Relaxed structures: amorphous SiO2/HfO2 with an oxide layer of 75% Al and 25% Th

Each slab has the added oxide between SiO2 below and HfO2 above. Learned potentials melted, quenched and relaxed it. DFT then relaxed only its middle, for up to 12 steps.

A slab (Al6Hf24O109Si24Th2), relaxed in r2SCAN:
165
Lattice="10.5 0 0 0 10.5 0 0 0 30" pbc="T T F"
O 4.485 0.013 5.325
O 4.401 7.62 5.388
O 4.502 2.638 5.872
Si 3.951 9.093 5.924
O 2.312 8.982 5.966
O 3.802 5.15 6.067
Si 5.057 1.201 6.322
O 6.688 1.162 6.487
O 2.048 3.235 6.7
Si 3.596 3.694 6.716
Si 4.222 6.594 6.669
O 0.42 6.954 7.102
Si 1.615 8.083 7.175
O 10.227 4.294 7.325
O 8.996 0.065 7.374
O 5.656 6.439 7.411
O 4.698 9.013 7.388
O 8.428 6.353 7.601
O 2.917 7.122 7.584
Si 7.608 0.792 7.803
O 4.47 0.941 7.84
Si 0.862 3.185 7.8
Si 9.959 5.845 7.841
O 0.477 1.61 7.983
O 0.916 9.347 7.976
Si 10.395 0.1 8.237
O 4.059 3.789 8.264
Si 6.963 6.134 8.303
Si 5.059 10.08 8.536
O 6.933 4.547 8.594
O 8.03 2.126 8.675
O 6.671 10.283 8.702
O 1.39 3.783 9.227
O 10.26 6.162 9.373
Si 7.667 3.442 9.583
Si 3.044 3.648 9.594
O 6.903 7.071 9.605
O 9.916 10.356 9.806
O 4.355 9.65 9.899
O 9.066 4.052 10.267
O 3.224 2.339 10.6
Si 9.821 5.443 10.729
O 6.666 3.038 10.803
O 3.463 4.646 10.829
O 7.849 0.853 11.07
Si 7.502 7.299 11.077
O 8.089 8.784 11.147
Si 8.918 10.182 11.074
Si 4.374 10.11 11.449
O 8.686 6.296 11.516
O 5.284 0.896 11.605
O 0.708 5.67 11.559
O 3.24 7.074 11.629
Si 6.682 1.709 11.774
Si 3.391 3.364 11.934
O 6.231 6.835 12.04
O 2.854 10.219 11.984
Si 1.751 6.698 12.256
Si 4.659 7.319 12.379
O 1.11 8.196 12.43
O 4.983 8.906 12.357
O 9.717 10.339 12.471
O 1.957 3.446 12.711
O 4.556 3.266 13.012
Si 2.076 9.35 13.094
O 6.958 1.838 13.346
O 7.314 4.67 13.601
O 2.002 5.962 13.699
O 4.576 6.542 13.792
O 1.28 0.019 13.949
Si 10.126 0.264 13.947
Si 1.489 4.382 13.956
O 10.396 4.464 14.046
O 2.862 8.659 14.312
Hf 6.526 6.301 14.373
O 9.908 1.724 14.495
Al 8.775 4.506 14.549
O 7.534 8.099 14.464
Th 5.832 2.9 14.915
O 9.784 9.736 15.146
O 2.336 4.013 15.268
O 8.459 6 15.548
O 8.23 3.348 15.726
Al 6.482 8.869 15.658
O 0.83 7.769 15.82
O 3.768 1.825 15.919
O 5.92 5.019 15.896
Th 3.245 6.907 15.948
Hf 9.29 7.864 15.928
O 5.454 7.534 15.985
Hf 1.486 9.715 16.031
O 5.851 10.463 15.964
Al 9.594 2.315 16.103
Al 2.183 2.655 16.468
O 3.314 9.421 16.675
Al 4.288 0.399 16.819
O 0.363 3.281 16.821
O 7.847 9.158 16.802
O 1.296 1.033 16.913
Al 7.282 0.377 17.125
O 6.551 2.021 17.184
O 8.928 1.209 17.367
Hf 7.409 5.547 17.486
O 1.71 5.985 17.492
O 8.923 7.168 17.781
O 0.73 9.254 17.935
O 2.739 3.429 17.958
O 8.846 4.394 18.327
Hf 0.672 4.543 18.399
O 4.404 0.956 18.479
O 6.246 4.192 18.489
Hf 7.704 2.704 18.731
O 6.539 6.873 18.701
O 3.51 7.495 18.672
O 6.914 10.266 18.732
Hf 0.101 0.585 18.804
Hf 4.461 3.092 18.894
Hf 1.504 7.621 18.951
Hf 7.879 8.451 19.112
O 9.418 2.158 19.727
O 0.25 6.096 19.661
O 9.351 9.839 19.732
O 3.991 4.932 19.939
Hf 5.403 0.024 20.113
O 6.215 2.163 20.064
Hf 4.862 6.798 20.122
O 1.176 3.716 20.161
O 1.083 0.865 20.481
O 6.263 8.607 20.564
O 3.774 2.51 20.687
O 1.098 8.351 20.651
O 8.803 7.635 20.855
O 3.694 10.275 20.979
Hf 0.013 2.504 21.448
Hf 2.706 4.247 21.474
O 3.686 7.418 21.516
Hf 10.188 6.144 21.726
Hf 10.094 9.427 21.725
O 6.08 6.212 21.791
O 6.201 0.433 21.944
Hf 5.356 2.562 22.009
O 1.656 5.803 22.089
Hf 2.56 0.712 22.324
O 9.75 4.137 22.37
Hf 7.422 7.755 22.405
O 9.708 0.969 22.466
O 1.808 2.64 22.496
O 4.441 4.264 22.598
O 1.274 9.767 22.627
O 7.229 2.844 22.662
O 0.188 7.678 22.875
Hf 2.279 7.836 22.879
O 8.364 9.434 23.023
O 4.276 1.454 23.148
O 8.485 6.177 23.111
Hf 7.998 1.093 23.582
Hf 5.083 5.977 23.621
O 3.396 9.568 23.579
Hf 5.316 10.019 23.561
O 5.881 8.048 23.731
Hf 8.122 4.22 23.796
O 3.329 6.708 24.123
O 6.468 4.978 24.595
O 8.72 2.564 24.701
O 6.556 0.401 24.752

A slab (Al6Hf24O109Si24Th2), relaxed in r2SCAN:
165
Lattice="10.5 0 0 0 10.5 0 0 0 29" pbc="T T F"
O 0.985 2.749 5.375
O 1.237 5.369 5.501
O 4.037 5.784 5.572
O 2.121 0.061 5.748
O 10.129 0.573 5.749
O 2.299 7.861 5.726
O 9.185 4.072 5.957
Si 2.515 6.272 6.049
Si 1.067 1.28 6.084
O 7.373 2.01 6.136
Si 0.334 4.105 6.072
O 6.572 4.59 6.06
O 6.233 7.219 6.12
O 8.583 8.67 6.054
Si 5.492 5.781 6.386
Si 7.741 3.559 6.588
Si 1.964 9.177 6.623
O 6.373 9.893 6.593
Si 9.562 9.841 6.662
Si 7.108 8.425 6.753
Si 7.122 0.737 7.152
O 0.416 9.106 7.174
O 8.574 0.166 7.679
O 1.441 1.63 7.652
O 0.587 4.054 7.672
O 2.531 6.176 7.667
O 5.068 5.57 7.946
O 2.905 9.26 7.949
O 7.752 3.458 8.244
O 3.155 3.699 8.217
O 7.347 8.009 8.312
O 6.284 1.317 8.408
Si 1.657 3.068 8.389
Si 3.575 5.255 8.501
Si 6.951 2.514 9.293
O 4.796 8.166 9.298
Si 6.323 7.754 9.53
Si 3.32 8.896 9.473
O 5.838 3.491 9.932
O 6.559 6.181 9.948
O 1.267 3.099 9.974
O 3.992 5.374 10.084
O 2.29 7.858 10.138
O 7.902 1.829 10.393
Si 5.526 4.987 10.437
O 3.484 10.24 10.383
O 6.959 8.558 10.771
O 10.255 7.348 10.938
O 1.58 5.488 11.072
Si 0.808 4.066 11.234
O 9.723 4.392 11.325
Si 1.338 7.104 11.257
Th 8.629 6.269 11.867
Si 7.936 1.459 11.974
O 5.949 5.015 11.989
Si 3.686 10.435 12.006
Si 6.434 9.173 12.189
O 7.042 0.141 12.296
O 4.837 9.286 12.344
O 4.315 1.41 12.413
O 9.368 1.18 12.591
O 1.325 3.331 12.624
O 7.184 2.695 12.696
O 1.719 7.577 12.726
O 2.357 10.24 12.844
Si 6.482 4.041 13.19
O 7.039 8.043 13.199
O 9.721 6.387 13.672
O 7.606 4.991 13.843
Al 1.696 8.924 13.807
Si 4.475 2.062 13.907
O 5.109 3.595 13.929
Al 9.807 0.612 14.166
Si 1.488 2.901 14.162
O 0.09 9.534 14.415
O 2.956 2.263 14.519
O 5.474 1.236 14.831
O 0.296 1.991 14.773
Al 6.456 7.66 14.814
O 1.464 4.348 15.091
O 8.364 10.399 15.076
O 5.457 6.341 15.201
O 2.739 8.727 15.188
O 5.726 9.128 15.434
Al 6.632 0.148 15.543
Th 9.271 5.478 15.523
Al 9.415 8.816 15.656
O 7.904 7.584 15.881
O 0.043 7.342 15.98
Al 5.617 4.904 16.135
O 7.075 3.849 16.207
O 3.977 4.219 16.39
Si 2.406 4.618 16.4
Hf 3.976 8.941 16.6
O 6.824 0.592 17.247
O 4.31 0.258 17.273
O 1.992 5.893 17.334
O 9.64 9.161 17.403
O 1.987 3.44 17.474
O 9.479 3.808 17.47
Hf 7.573 2.545 17.685
O 1.894 1.021 17.827
O 9.243 1.28 17.797
O 5.91 5.678 17.758
Hf 3.696 2.129 17.894
O 9.088 6.41 17.883
Hf 0.532 7.64 17.933
O 2.406 8.635 18.034
Hf 7.155 7.35 18.114
O 5.403 8.481 18.125
Hf 0.355 2.35 18.191
O 5.586 2.74 18.2
Hf 5.867 10.357 18.945
O 7.542 8.998 19.214
Hf 9.155 10.22 19.155
O 7.555 3.776 19.315
Hf 2.22 4.979 19.331
Hf 9.217 4.955 19.281
Hf 2.012 10.166 19.305
O 3.645 3.512 19.436
Hf 5.528 4.554 19.38
O 0.344 9.005 19.518
O 0.445 3.756 19.607
O 0.544 6.305 19.627
O 3.932 0.761 19.652
O 7.433 1.006 19.707
O 0.381 1.015 19.777
O 3.92 6.016 19.751
O 7.396 6.26 19.782
O 2.168 5.054 21.389
O 5.677 5.059 21.385
O 9.175 5.058 21.392
O 2.17 10.302 21.387
O 5.679 10.305 21.385
O 9.18 10.305 21.381
O 2.173 2.326 21.587
O 5.675 2.33 21.578
O 9.174 2.332 21.579
O 2.183 7.579 21.584
O 5.682 7.582 21.576
O 9.185 7.58 21.584
Hf 0.421 1.212 21.87
Hf 3.925 1.214 21.873
Hf 7.427 1.214 21.866
Hf 0.432 6.462 21.878
Hf 3.932 6.465 21.871
Hf 7.431 6.465 21.872
Hf 2.174 3.797 22.973
Hf 5.677 3.799 22.967
Hf 9.174 3.798 22.972
Hf 2.183 9.047 22.973
Hf 5.684 9.047 22.968
Hf 9.185 9.05 22.968
O 0.426 5.087 23.349
O 3.924 5.089 23.339
O 7.423 5.09 23.345
O 0.426 10.336 23.342
O 3.928 10.338 23.341
O 7.436 10.338 23.336
O 0.42 2.645 23.399
O 3.928 2.649 23.398
O 7.423 2.648 23.395
O 0.436 7.895 23.405
O 3.938 7.897 23.399
O 7.431 7.898 23.397

A slab (Al6Hf24O109Si24Th2), relaxed in r2SCAN:
165
Lattice="10.5 0 0 0 10.5 0 0 0 29" pbc="T T F"
O 5.09 1.649 5.437
O 3.092 10.142 5.419
O 2.459 2.173 5.452
O 7.808 2.2 5.702
O 2.63 7.328 5.726
Si 3.602 1.123 5.922
O 10.441 2.784 6.017
O 6.095 4.151 5.963
O 2.141 4.635 6.11
O 9.418 0.23 6.18
Si 6.279 2.517 6.154
O 0.182 6.115 6.172
Si 1.507 3.139 6.349
Si 3.26 8.761 6.27
Si 9.194 1.832 6.478
Si 1.749 6.162 6.502
O 4.846 8.746 6.493
O 8.343 5.433 6.609
O 9.32 8.074 6.737
O 6.265 6.781 6.909
Si 6.777 5.261 6.954
O 7.219 9.412 7.032
Si 9.443 6.507 7.108
Si 8.832 9.543 7.133
Si 6.088 8.315 7.399
O 3.617 1.126 7.553
O 2.619 8.9 7.747
O 6.202 2.205 7.753
O 1.699 2.822 7.944
O 8.988 1.961 8.103
O 1.749 6.509 8.11
O 6.53 4.688 8.454
Si 3.077 2.262 8.58
O 9.324 9.931 8.631
O 4.138 3.494 8.68
O 9.465 6.393 8.74
Si 5.746 3.326 8.831
Si 2.61 7.685 8.822
O 5.972 8.357 9.032
O 3.969 6.852 9.136
Si 9.358 0.892 9.351
O 2.87 1.541 9.974
O 0.267 1.19 10.098
Si 5 7.679 10.095
Si 9.312 5.936 10.247
O 1.873 8.104 10.187
O 6.213 3.072 10.366
O 8.379 4.623 10.498
O 8.265 0.802 10.581
Si 1.653 1.183 10.978
O 0.248 5.689 10.974
O 5.848 6.663 10.976
O 8.602 7.212 11.001
O 4.196 8.737 11.037
Si 7.267 3.823 11.356
Si 2.598 8.757 11.499
O 1.958 10.225 11.609
Si 7.819 1.049 12.117
O 1.725 2.23 12.166
O 7.812 2.655 12.347
O 6.583 4.755 12.474
Si 5.886 6.194 12.508
O 6.46 0.37 12.604
Si 0.186 5.306 12.557
Si 8.633 7.393 12.585
O 10.001 3.892 12.709
O 2.398 7.961 12.863
O 9.059 8.845 13.095
O 4.491 6.189 13.198
O 7.082 7.196 13.203
O 9.042 0.812 13.286
O 9.652 6.374 13.254
O 1.547 5.402 13.428
Al 2.426 2.207 13.741
Al 2.895 6.55 13.738
Al 5.335 0.604 13.969
O 3.648 0.977 14.054
Si 9.53 9.977 14.149
Hf 9.565 2.882 14.343
O 0.53 10.104 14.602
O 0.921 2.492 14.716
O 3.139 3.546 14.67
O 6.082 1.807 15.046
O 5.922 9.8 15.143
Hf 7.124 7.915 15.336
O 8.497 9.737 15.438
O 2.835 6.157 15.495
O 5.348 7.21 15.547
O 9.881 4.362 15.595
Hf 1.464 4.531 15.569
Al 7.244 0.685 15.774
O 8.657 1.833 15.839
O 8.406 6.612 15.899
Al 1.516 10.164 16.053
O 2.804 9.004 16.23
Th 4.17 2.536 16.496
Al 4.337 6.12 16.481
Hf 4.673 9.113 16.843
O 2.047 1.071 16.974
O 5.031 4.634 17.046
O 2.318 3.771 17.178
O 4.78 0.526 17.268
O 0.71 5.735 17.291
O 6.955 8.379 17.304
O 0.449 9.524 17.339
O 7.655 4.092 17.437
O 7.376 0.589 17.529
Hf 9.086 5.659 17.491
O 4.15 7.335 17.778
Hf 8.704 2.394 17.874
Hf 8.86 9.389 17.937
O 9.645 7.569 18.285
Th 1.609 7.658 18.286
O 10.007 3.795 18.485
O 9.801 0.794 18.597
Hf 1.294 0.662 18.837
O 5.077 2.523 18.756
Hf 1.401 4.188 18.924
Hf 6.165 4.268 18.911
Hf 5.984 0.693 19.035
O 5.129 9.337 18.996
Hf 6.039 7.478 19.123
O 7.654 5.992 19.18
O 2.158 2.386 19.447
O 2.251 9.519 19.407
O 7.512 2.375 19.471
O 5.133 5.812 19.513
O 2.265 5.869 19.471
O 7.733 9.444 19.531
O 1.15 0.671 21.098
O 6.399 0.666 21.11
O 1.145 4.167 21.098
O 6.395 4.161 21.112
O 1.147 7.668 21.1
O 6.396 7.657 21.111
O 3.679 0.666 21.294
O 8.928 0.664 21.303
O 3.675 4.17 21.296
O 8.922 4.161 21.311
O 3.677 7.668 21.296
O 8.925 7.663 21.306
Hf 2.561 2.417 21.577
Hf 7.811 2.411 21.598
Hf 2.56 5.918 21.579
Hf 7.811 5.912 21.598
Hf 2.562 9.418 21.58
Hf 7.814 9.413 21.593
Hf 5.145 0.664 22.69
Hf 10.403 0.665 22.689
Hf 5.144 4.165 22.692
Hf 10.402 4.162 22.69
Hf 5.144 7.664 22.692
Hf 10.401 7.664 22.69
O 1.198 2.417 23.055
O 3.998 2.417 23.107
O 6.441 2.411 23.07
O 9.255 2.411 23.123
O 1.197 5.915 23.056
O 3.998 5.918 23.111
O 6.441 5.91 23.07
O 9.256 5.915 23.12
O 1.196 9.42 23.055
O 3.997 9.416 23.114
O 6.44 9.414 23.061
O 9.254 9.415 23.12

A slab (Al6Hf24O109Si24Th2), relaxed in r2SCAN:
165
Lattice="10.5 0 0 0 10.5 0 0 0 29" pbc="T T F"
O 4.387 8.602 5.316
O 2.157 7.042 5.456
O 7.006 9.18 5.481
O 1.742 9.541 5.534
O 4.971 0.527 5.726
O 9.665 8.575 5.744
Si 2.89 8.423 5.891
Si 5.517 9.542 6.033
O 10.315 5.756 6.136
O 5.868 2.868 6.171
O 2.182 4.626 6.196
O 7.888 6.806 6.24
O 10.125 0.453 6.264
O 8.047 4.34 6.34
Si 8.16 8.385 6.315
Si 1.388 6 6.433
Si 0.329 9.527 6.354
O 3.144 2.26 6.479
Si 4.702 1.822 6.637
O 0.4 2.81 6.654
Si 8.85 5.644 6.804
Si 1.938 3.24 6.958
Si 7.188 3.207 7.062
Si 9.874 1.693 7.236
O 8.286 2.009 7.218
O 3.113 8.473 7.508
O 5.635 9.435 7.646
O 8.072 8.752 7.909
O 0.643 9.047 7.891
O 1.496 6.551 7.965
O 4.987 1.571 8.23
O 8.966 5.626 8.428
Si 1.843 8.073 8.433
O 1.97 3.516 8.543
O 6.578 3.609 8.532
O 10.328 1.296 8.72
Si 6.776 9.222 8.773
Si 5.426 2.736 9.292
O 7.099 0.109 9.502
O 4.099 3.491 9.823
O 6.59 8.105 9.911
O 2.147 1.439 10.036
Si 2.559 3.035 9.952
Si 9.037 5.196 9.992
O 2.281 8.284 9.966
Si 0.554 1.033 10.133
O 8.642 3.65 10.328
O 0.042 5.459 10.554
O 0.179 10.061 10.645
O 5.94 2.123 10.662
O 8.022 6.111 10.814
Si 6.702 0.731 10.944
Si 7.462 7.567 11.173
O 10.447 2.041 11.252
O 1.916 3.736 11.272
Si 8.922 2.604 11.542
O 2.411 6.186 11.488
Si 2.342 7.778 11.506
O 8.083 1.229 11.596
Si 1.198 5.148 11.634
O 8.764 8.483 11.602
O 5.771 10.277 11.796
Si 10.178 9.236 11.95
O 0.96 8.233 12.231
O 6.373 7.333 12.322
O 3.704 8.243 12.328
O 2.092 1.082 12.877
O 9.102 3.164 13.011
O 0.614 5.162 13.143
Th 4.069 0.267 13.202
Si 5.031 7.534 13.178
O 10.03 10.146 13.275
O 5.276 1.894 13.728
Th 0.524 2.248 13.822
O 4.584 6.139 13.797
O 5.406 8.743 14.208
Si 0.581 5.299 14.807
Al 9.719 10.028 14.993
O 1.628 4.106 15.136
O 6.632 4.273 15.095
Al 5.801 2.634 15.18
Al 5.065 5.239 15.209
O 9.631 4.79 15.306
O 9.551 1.227 15.45
O 0.997 6.732 15.382
O 8.181 9.379 15.442
O 1.96 1.72 15.584
O 4.171 10.409 15.649
O 4.323 3.64 15.665
O 0.813 9.606 15.784
Hf 6.294 9.714 15.766
O 6.685 1.25 15.991
Al 8.057 4.748 16.024
Al 2.701 3.234 16.322
O 5.155 6.482 16.409
Al 1.175 8.01 16.502
Hf 2.524 0.171 16.643
O 7.852 6.312 16.856
Hf 8.569 1.504 17.224
O 7.901 3.476 17.342
O 2.709 8.543 17.276
O 3.391 1.839 17.602
O 6.455 8.877 17.605
O 10.357 2.189 17.816
O 2.356 4.218 17.783
O 10.456 8.037 17.803
Hf 5.861 6.59 18.176
O 5.344 4.58 18.317
Hf 9.008 6.617 18.432
O 10.345 5.277 18.596
O 8.909 10.397 18.554
O 6.905 1.369 18.745
O 1.874 10.468 18.882
O 3.781 6.484 18.953
Hf 0.105 3.474 19.202
Hf 6.892 3.496 19.188
Hf 3.567 4.529 19.225
Hf 3.395 8.494 19.179
O 4.657 10.295 19.183
O 7.422 5.621 19.251
Hf 10.492 9.375 19.316
Hf 6.775 9.904 19.291
Hf 3.405 1.302 19.446
O 5.452 8.058 19.809
O 8.781 8.157 19.834
O 1.938 2.829 19.923
O 4.906 2.774 19.9
O 8.765 2.992 19.916
O 1.606 8.087 19.941
O 3.448 4.156 21.511
O 6.95 4.152 21.51
O 10.447 4.155 21.509
O 3.455 9.401 21.506
O 6.949 9.405 21.508
O 10.456 9.406 21.505
O 3.451 1.628 21.697
O 6.946 1.627 21.701
O 10.448 1.63 21.703
O 3.449 6.876 21.707
O 6.953 6.874 21.698
O 10.445 6.879 21.704
Hf 1.699 2.745 21.989
Hf 5.198 2.747 21.991
Hf 8.697 2.745 21.992
Hf 1.698 7.992 21.989
Hf 5.202 7.993 21.99
Hf 8.698 7.995 21.989
Hf 3.451 0.157 23.088
Hf 6.948 0.159 23.092
Hf 10.45 0.157 23.09
Hf 3.446 5.407 23.096
Hf 6.949 5.409 23.093
Hf 10.444 5.407 23.095
O 1.703 1.303 23.513
O 5.196 1.308 23.519
O 8.697 1.308 23.518
O 1.696 4.111 23.465
O 5.196 4.115 23.466
O 8.696 4.115 23.465
O 1.692 6.553 23.519
O 5.201 6.556 23.517
O 8.695 6.559 23.524
O 1.703 9.361 23.46
O 5.202 9.364 23.463
O 8.703 9.368 23.457

A slab (Al6Hf24O109Si24Th2), relaxed in r2SCAN:
165
Lattice="10.5 0 0 0 10.5 0 0 0 29" pbc="T T F"
O 1.002 2.716 5.441
O 2.104 0.169 5.504
O 2.278 7.878 5.463
O 9.487 4.816 5.558
O 1.642 5.239 5.57
O 3.65 2.209 5.706
O 10.461 9.365 5.766
Si 0.465 4.179 5.983
Si 1.547 9.244 6.045
Si 2.14 1.703 6.056
O 4.192 6.049 6.148
O 9.032 7.354 6.149
O 7.857 9.764 6.112
O 6.905 5.936 6.206
Si 2.596 6.413 6.168
O 5.622 3.816 6.305
Si 8.516 5.862 6.419
O 6.033 1.217 6.478
Si 9.152 8.893 6.577
Si 4.952 2.414 6.654
Si 5.515 5.344 6.821
Si 6.982 0.121 7.18
O 0.287 3.91 7.573
O 1.738 9.137 7.648
O 2.01 1.713 7.692
O 2.138 6.531 7.723
O 8.753 5.523 7.983
O 6.092 9.52 8.01
O 8.085 0.843 8.164
O 4.447 2.524 8.204
O 9.304 9.105 8.213
O 5.449 5.414 8.457
Si 2.284 7.912 8.545
O 3.814 0.083 8.572
Si 3.244 1.565 8.734
Si 9.769 4.477 8.674
O 3.886 8.082 8.794
Si 4.805 9.402 8.981
Si 9.211 0.146 9.166
O 9.263 3.207 9.448
O 0.143 0.351 9.684
O 6.765 3.321 9.758
Si 5.713 4.525 9.809
O 10.479 5.462 9.819
O 1.592 7.661 9.97
O 2.701 2.006 10.167
Si 8.122 2.648 10.45
O 8.247 1.048 10.545
O 4.42 3.903 10.597
Si 0.508 6.717 10.649
O 5.196 9.371 10.579
O 6.098 5.723 10.874
Si 3.438 2.852 11.307
O 9.91 7.703 11.337
O 8.302 3.533 11.835
O 1.104 6.056 12.051
Si 4.999 9.054 12.129
O 2.42 3.756 12.193
Si 5.292 6.005 12.223
O 3.671 6.092 12.218
O 3.943 1.742 12.354
O 5.637 7.581 12.611
Si 2.346 5.269 12.699
O 3.446 9.306 12.722
Al 9.297 4.524 12.774
Si 9.802 7.681 12.944
O 5.827 10.134 13.03
Al 3.035 0.52 13.121
O 5.711 4.86 13.319
O 9.104 6.207 13.317
O 0.111 3.774 13.476
O 8.716 8.72 13.538
O 1.261 0.869 13.639
O 0.664 8.302 13.781
O 2.366 5.388 14.335
Al 0.767 2.553 14.403
Al 0.401 9.957 14.405
Si 5.426 10.176 14.598
O 7.343 2.978 14.71
Si 6.254 4.207 14.728
O 3.973 0.495 14.761
Th 7.528 7.576 15.037
O 5.095 8.642 15.047
Th 2.952 7.9 15.237
O 6.792 0.062 15.349
O 2.309 2.729 15.286
O 6.933 5.5 15.419
O 4.936 3.596 15.527
Al 3.289 4.382 15.538
O 9.643 10.358 15.584
O 1.74 10 15.743
Hf 8.101 1.491 15.795
O 10.02 2.492 15.773
O 4.092 6.128 15.934
Al 2.734 1.109 16.039
O 9.374 7.005 16.093
O 6.759 1.902 17.296
O 3.21 4.21 17.329
O 6.641 7.825 17.314
O 3.877 1.31 17.372
O 1.228 8.106 17.381
O 3.756 8.261 17.367
Hf 0.174 9.989 17.42
O 1.364 1.294 17.471
O 0.629 4.809 17.622
Hf 10.462 2.89 17.746
Hf 4.995 6.651 17.671
Hf 4.919 3.01 17.769
O 5.96 4.793 17.785
Hf 10.268 6.707 17.777
O 9.215 1.002 17.886
O 9.335 8.716 18.285
O 8.76 3.352 18.724
O 8.694 6.304 18.949
Hf 7.571 8.2 19.035
Hf 7.605 1.401 19.051
Hf 2.286 4.729 19.065
Hf 7.402 4.801 19.146
O 3.562 6.384 19.108
Hf 2.554 8.286 19.059
Hf 2.672 1.14 19.158
O 3.658 2.987 19.408
O 1.063 10.021 19.381
O 6.828 10.071 19.416
O 1.052 2.968 19.517
O 3.604 9.951 19.463
O 6.295 2.944 19.568
O 1.072 6.539 19.561
O 6.242 6.605 19.59
O 2.228 1.268 21.208
O 7.475 1.264 21.196
O 2.231 4.765 21.214
O 7.478 4.771 21.198
O 2.228 8.261 21.207
O 7.476 8.262 21.202
O 4.948 1.256 21.396
O 10.204 1.266 21.397
O 4.953 4.759 21.405
O 10.205 4.763 21.402
O 4.952 8.257 21.402
O 10.203 8.264 21.396
Hf 0.821 3.014 21.696
Hf 6.064 3.008 21.68
Hf 0.822 6.514 21.693
Hf 6.07 6.509 21.69
Hf 0.819 10.013 21.687
Hf 6.066 10.009 21.685
Hf 3.484 1.255 22.793
Hf 8.731 1.263 22.781
Hf 3.487 4.756 22.798
Hf 8.731 4.763 22.785
Hf 3.484 8.255 22.793
Hf 8.734 8.263 22.784
O 7.439 3.015 23.147
O 2.192 3.008 23.171
O 4.635 3.003 23.215
O 9.879 3.012 23.217
O 2.192 6.515 23.17
O 4.635 6.505 23.22
O 7.441 6.514 23.163
O 9.881 6.515 23.211
O 2.192 10.013 23.159
O 4.635 10.005 23.218
O 7.44 10.019 23.154
O 9.881 10.013 23.21

A slab (Al6Hf24O109Si24Th2), relaxed in r2SCAN:
165
Lattice="10.5 0 0 0 10.5 0 0 0 29" pbc="T T F"
O 3.56 4.599 5.439
O 1.228 3.155 5.642
O 6.222 5.467 5.694
O 5.62 2.829 5.766
O 1.014 5.761 5.792
O 0.452 0.403 6.037
Si 5.069 4.354 6.086
Si 2.032 4.522 6.091
O 8.871 6.285 6.107
O 6.392 0.08 6.15
O 6.923 8.059 6.215
O 0.21 8.219 6.297
Si 7.275 6.494 6.448
Si 0.953 1.858 6.603
Si 10.4 6.647 6.594
Si 6.131 1.59 6.718
Si 7.186 9.444 7.029
Si 10.399 9.663 6.97
O 8.786 9.761 7.14
O 2.431 1.623 7.213
O 7.603 1.926 7.277
O 10.278 2.245 7.657
O 4.848 4.446 7.693
O 2.263 4.556 7.703
O 5.017 1.381 7.871
O 8.531 4.134 8.033
O 7.056 6.276 8.04
Si 8.781 2.547 8.165
O 0.083 6.417 8.204
Si 3.51 1.493 8.405
O 0.661 9.747 8.415
O 6.623 9.384 8.565
Si 3.548 4.322 8.662
Si 7.683 5.137 8.971
O 3.064 0.186 9.214
O 3.448 2.837 9.309
Si 1.441 0.045 9.608
O 8.61 2.001 9.683
Si 10.451 5.737 9.662
O 3.504 5.388 9.89
O 0.817 1.527 9.977
O 0.707 4.301 9.964
O 6.652 4.537 10.043
O 8.869 5.653 9.99
Si 7.333 9.07 9.998
O 8.957 8.669 10.178
O 6.279 7.981 10.499
O 7.154 10.465 10.737
O 0.409 6.87 10.765
O 1.058 9.513 10.8
Si 0.77 2.916 10.889
Si 7.867 1.361 11.017
Si 10.355 8.424 11.014
O 6.678 2.345 11.431
Si 6.378 3.905 11.538
Si 3.873 5.334 11.493
O 4.784 4.014 11.686
O 2.044 2.555 11.854
O 10.159 3.3 12.026
O 4.757 6.589 11.993
Si 5.83 7.817 12.049
O 8.841 1.104 12.244
O 2.611 5.211 12.515
O 10.251 8.404 12.63
O 7.279 7.589 12.714
O 7.192 4.505 12.836
O 5.102 9.054 12.764
O 3.155 0.501 13.079
Si 2.026 1.591 13.149
Th 10.08 5.714 13.33
Al 9.598 2.189 13.389
O 0.528 0.912 13.498
Al 10.288 9.707 13.811
O 8.595 9.536 14.347
Hf 4.594 10.253 14.281
O 2.107 2.703 14.419
O 4.8 4.302 14.384
Al 6.457 4.78 14.443
Al 7.622 7.841 14.392
O 6.295 0.796 14.538
O 9.692 3.691 14.507
Hf 2.994 4.817 14.485
O 1.329 6.255 14.643
O 9.005 6.777 14.681
O 6.359 6.486 14.827
O 8.688 1.492 14.925
Si 7.627 0.123 15.14
O 3.734 8.667 15.316
O 0.661 9.251 15.28
O 6.475 8.98 15.363
O 3.658 1.055 15.623
Al 8.687 3.05 15.855
O 7.297 4.179 15.947
O 3.573 6.266 15.91
Hf 1.989 7.824 15.916
Si 2.642 2.188 15.969
Hf 5.312 7.473 16.163
O 2.928 3.757 16.382
O 8.008 10.432 16.792
O 1.583 1.7 17.125
O 9.188 2.42 17.424
O 7.206 6.975 17.422
Th 10.445 10.446 17.396
O 1.635 6.416 17.536
O 5.328 1.111 17.634
Al 7.025 5.072 17.614
O 5.218 5.746 17.708
O 1.817 8.977 17.658
Hf 3.28 5.222 17.823
O 5.029 8.678 17.849
Hf 6.519 10.154 18.134
O 8.748 5.114 18.245
O 9.974 8.565 18.538
O 6.72 3.593 18.677
O 3.482 3.567 18.938
Hf 8.614 7.13 19.047
Hf 8.962 3.346 19.146
Hf 1.393 7.604 19.135
Hf 1.822 2.231 19.232
Hf 5.245 2.282 19.165
Hf 5.513 7.306 19.238
O 0.288 0.809 19.433
O 0.372 3.592 19.395
O 7.093 8.637 19.432
O 3.414 6.567 19.497
O 6.853 0.934 19.661
O 3.471 1.094 19.721
O 10.462 6.386 19.738
O 6.951 6.036 19.778
O 1.737 2.193 21.302
O 5.24 2.196 21.299
O 8.731 2.199 21.303
O 1.753 7.442 21.295
O 5.246 7.446 21.295
O 8.739 7.447 21.301
O 1.745 4.915 21.494
O 5.245 4.917 21.497
O 8.745 4.921 21.505
O 1.742 10.167 21.491
O 5.246 10.17 21.49
O 8.744 10.169 21.493
Hf 3.493 0.784 21.779
Hf 6.993 0.788 21.782
Hf 10.493 0.783 21.784
Hf 3.497 6.033 21.781
Hf 6.994 6.036 21.787
Hf 10.498 6.03 21.784
Hf 1.743 3.447 22.887
Hf 5.242 3.447 22.887
Hf 8.741 3.448 22.891
Hf 1.748 8.695 22.88
Hf 5.246 8.698 22.879
Hf 8.745 8.7 22.884
O 3.492 2.153 23.254
O 6.986 2.155 23.26
O 10.487 2.151 23.257
O 3.491 4.596 23.312
O 6.992 4.598 23.316
O 10.497 4.593 23.317
O 0.002 7.401 23.251
O 3.501 7.404 23.252
O 6.991 7.406 23.259
O 3.494 9.846 23.304
O 6.997 9.849 23.307
O 10.495 9.842 23.31
